Relaxed structures: Ti2Pt3Pd3

One point defect at a time was put into Ti2Pt3Pd3: Ti-on-Pd antisite; Pt-on-Pd antisite. The perfect cell has 48 atoms. Its lattice was held, and the atoms relaxed.

Ti2Pt3Pd3 (P63/mmc), relaxed in r2SCAN:
{"group": "P6_3/mmc", "cell": {"a": 5.524, "c": 9.018}, "sites": [["Pd", "6g", 0, 0.5, 0], ["Pt", "6h", 0.1669, 0.3337, 0.75], ["Ti", "2a", 0, 0, 0], ["Ti", "2c", "1/3", "2/3", 0.25]]}

Ti2Pt3Pd3 (P63/mmc), relaxed in PBEsol:
{"group": "P6_3/mmc", "cell": {"a": 5.492, "c": 8.96}, "sites": [["Pd", "6g", 0, 0.5, 0], ["Pt", "6h", 0.1671, 0.3342, 0.75], ["Ti", "2a", 0, 0, 0], ["Ti", "2c", "1/3", "2/3", 0.25]]}

Ti2Pt3Pd3 (P63/mmc), relaxed in r2SCAN+D3(BJ):
{"group": "P6_3/mmc", "cell": {"a": 5.496, "c": 8.968}, "sites": [["Pd", "6g", 0, 0.5, 0], ["Pt", "6h", 0.1669, 0.3337, 0.75], ["Ti", "2a", 0, 0, 0], ["Ti", "2c", "1/3", "2/3", 0.25]]}

A neutral Ti-on-Pd antisite in Ti2Pt3Pd3 (P63/mmc), 48-atom cell, relaxed in r2SCAN:
{"group": "C2/m", "cell": {"a": 9.568, "b": 16.572, "c": 9.018, "beta": 90.0}, "sites": [["Pd", "2d", 0, 0.5, 0.5], ["Pd", "4e", 0.25, 0.25, 0], ["Pd", "4f", 0.25, 0.25, 0.5], ["Pd", "4g", 0, 0.1657, 0], ["Pd", "4h", 0, 0.1669, 0.5], ["Pd", "8j", 0.2473, 0.4166, 0.0039], ["Pd", "8j", 0.2495, 0.4162, 0.5048], ["Pt", "4i", 0.1691, 0, 0.2468], ["Pt", "8j", 0.0787, 0.4175, 0.7562], ["Pt", "8j", 0.082, 0.0834, 0.7489], ["Pt", "8j", 0.0834, 0.2502, 0.7495], ["Pt", "8j", 0.1676, 0.3332, 0.2511], ["Ti", "2a", 0, 0, 0], ["Ti", "2b", 0, 0.5, 0], ["Ti", "2c", 0, 0, 0.5], ["Ti", "4g", 0, 0.3273, 0], ["Ti", "4h", 0, 0.3321, 0.5], ["Ti", "4i", 0.1713, 0.5, 0.2584], ["Ti", "8j", 0.1671, 0.1667, 0.2501]]}

A neutral Ti-on-Pd antisite in Ti2Pt3Pd3 (P63/mmc), 48-atom cell, relaxed in PBEsol:
{"group": "C2/m", "cell": {"a": 9.512, "b": 16.476, "c": 8.96, "beta": 90.0}, "sites": [["Pd", "2d", 0, 0.5, 0.5], ["Pd", "4e", 0.25, 0.25, 0], ["Pd", "4f", 0.25, 0.25, 0.5], ["Pd", "4g", 0, 0.1658, 0], ["Pd", "4h", 0, 0.1669, 0.5], ["Pd", "8j", 0.2472, 0.4167, 0.0039], ["Pd", "8j", 0.2497, 0.4162, 0.5043], ["Pt", "4i", 0.1692, 0, 0.2472], ["Pt", "8j", 0.0791, 0.4175, 0.7554], ["Pt", "8j", 0.082, 0.0835, 0.749], ["Pt", "8j", 0.0835, 0.25, 0.7496], ["Pt", "8j", 0.1677, 0.3333, 0.251], ["Ti", "2a", 0, 0, 0], ["Ti", "2b", 0, 0.5, 0], ["Ti", "2c", 0, 0, 0.5], ["Ti", "4g", 0, 0.3278, 0], ["Ti", "4h", 0, 0.3323, 0.5], ["Ti", "4i", 0.1712, 0.5, 0.2584], ["Ti", "8j", 0.1671, 0.1666, 0.25]]}

A neutral Ti-on-Pd antisite in Ti2Pt3Pd3 (P63/mmc), 48-atom cell, relaxed in r2SCAN+D3(BJ):
{"group": "C2/m", "cell": {"a": 9.519, "b": 16.487, "c": 8.968, "beta": 90.0}, "sites": [["Pd", "2d", 0, 0.5, 0.5], ["Pd", "4e", 0.25, 0.25, 0], ["Pd", "4f", 0.25, 0.25, 0.5], ["Pd", "4g", 0, 0.1657, 0], ["Pd", "4h", 0, 0.1669, 0.5], ["Pd", "8j", 0.2472, 0.4167, 0.004], ["Pd", "8j", 0.2495, 0.4162, 0.5046], ["Pt", "4i", 0.169, 0, 0.2469], ["Pt", "8j", 0.0789, 0.4175, 0.756], ["Pt", "8j", 0.082, 0.0834, 0.7489], ["Pt", "8j", 0.0835, 0.2502, 0.7495], ["Pt", "8j", 0.1676, 0.3332, 0.2512], ["Ti", "2a", 0, 0, 0], ["Ti", "2b", 0, 0.5, 0], ["Ti", "2c", 0, 0, 0.5], ["Ti", "4g", 0, 0.3274, 0], ["Ti", "4h", 0, 0.3322, 0.5], ["Ti", "4i", 0.1712, 0.5, 0.2584], ["Ti", "8j", 0.1671, 0.1667, 0.25]]}

A neutral Pt-on-Pd antisite in Ti2Pt3Pd3 (P63/mmc), 48-atom cell, relaxed in r2SCAN:
{"group": "C2/m", "cell": {"a": 9.568, "b": 16.572, "c": 9.018, "beta": 90.0}, "sites": [["Pd", "2d", 0, 0.5, 0.5], ["Pd", "4e", 0.25, 0.25, 0], ["Pd", "4f", 0.25, 0.25, 0.5], ["Pd", "4g", 0, 0.1664, 0], ["Pd", "4h", 0, 0.1667, 0.5], ["Pd", "8j", 0.2494, 0.0834, 0.0005], ["Pd", "8j", 0.2497, 0.4165, 0.5], ["Pt", "2b", 0, 0.5, 0], ["Pt", "4i", 0.1657, 0, 0.251], ["Pt", "8j", 0.0834, 0.2499, 0.75], ["Pt", "8j", 0.084, 0.0835, 0.7498], ["Pt", "8j", 0.0844, 0.4167, 0.7497], ["Pt", "8j", 0.1667, 0.3332, 0.2501], ["Ti", "2a", 0, 0, 0], ["Ti", "2c", 0, 0, 0.5], ["Ti", "4g", 0, 0.3338, 0], ["Ti", "4h", 0, 0.3333, 0.5], ["Ti", "4i", 0.1663, 0.5, 0.2489], ["Ti", "8j", 0.1663, 0.1668, 0.2502]]}

A neutral Pt-on-Pd antisite in Ti2Pt3Pd3 (P63/mmc), 48-atom cell, relaxed in PBEsol:
{"group": "C2/m", "cell": {"a": 9.512, "b": 16.476, "c": 8.96, "beta": 90.0}, "sites": [["Pd", "2d", 0, 0.5, 0.5], ["Pd", "4e", 0.25, 0.25, 0], ["Pd", "4f", 0.25, 0.25, 0.5], ["Pd", "4g", 0, 0.1664, 0], ["Pd", "4h", 0, 0.1667, 0.5], ["Pd", "8j", 0.2495, 0.0834, 0.0004], ["Pd", "8j", 0.2497, 0.4166, 0.5], ["Pt", "2b", 0, 0.5, 0], ["Pt", "4i", 0.166, 0, 0.2508], ["Pt", "8j", 0.0835, 0.2498, 0.75], ["Pt", "8j", 0.084, 0.0836, 0.7498], ["Pt", "8j", 0.0844, 0.4168, 0.7497], ["Pt", "8j", 0.167, 0.3332, 0.2501], ["Ti", "2a", 0, 0, 0], ["Ti", "2c", 0, 0, 0.5], ["Ti", "4g", 0, 0.3337, 0], ["Ti", "4h", 0, 0.3333, 0.5], ["Ti", "4i", 0.1665, 0.5, 0.2492], ["Ti", "8j", 0.1663, 0.1668, 0.2501]]}

A neutral Pt-on-Pd antisite in Ti2Pt3Pd3 (P63/mmc), 48-atom cell, relaxed in r2SCAN+D3(BJ):
{"group": "C2/m", "cell": {"a": 9.519, "b": 16.487, "c": 8.968, "beta": 90.0}, "sites": [["Pd", "2d", 0, 0.5, 0.5], ["Pd", "4e", 0.25, 0.25, 0], ["Pd", "4f", 0.25, 0.25, 0.5], ["Pd", "4g", 0, 0.1664, 0], ["Pd", "4h", 0, 0.1667, 0.5], ["Pd", "8j", 0.2493, 0.0834, 0.0005], ["Pd", "8j", 0.2497, 0.4166, 0.4999], ["Pt", "2b", 0, 0.5, 0], ["Pt", "4i", 0.1657, 0, 0.251], ["Pt", "8j", 0.0834, 0.2499, 0.75], ["Pt", "8j", 0.0839, 0.0835, 0.7498], ["Pt", "8j", 0.0844, 0.4167, 0.7496], ["Pt", "8j", 0.1667, 0.3332, 0.2501], ["Ti", "2a", 0, 0, 0], ["Ti", "2c", 0, 0, 0.5], ["Ti", "4g", 0, 0.3337, 0], ["Ti", "4h", 0, 0.3333, 0.5], ["Ti", "4i", 0.1664, 0.5, 0.249], ["Ti", "8j", 0.1663, 0.1668, 0.2501]]}
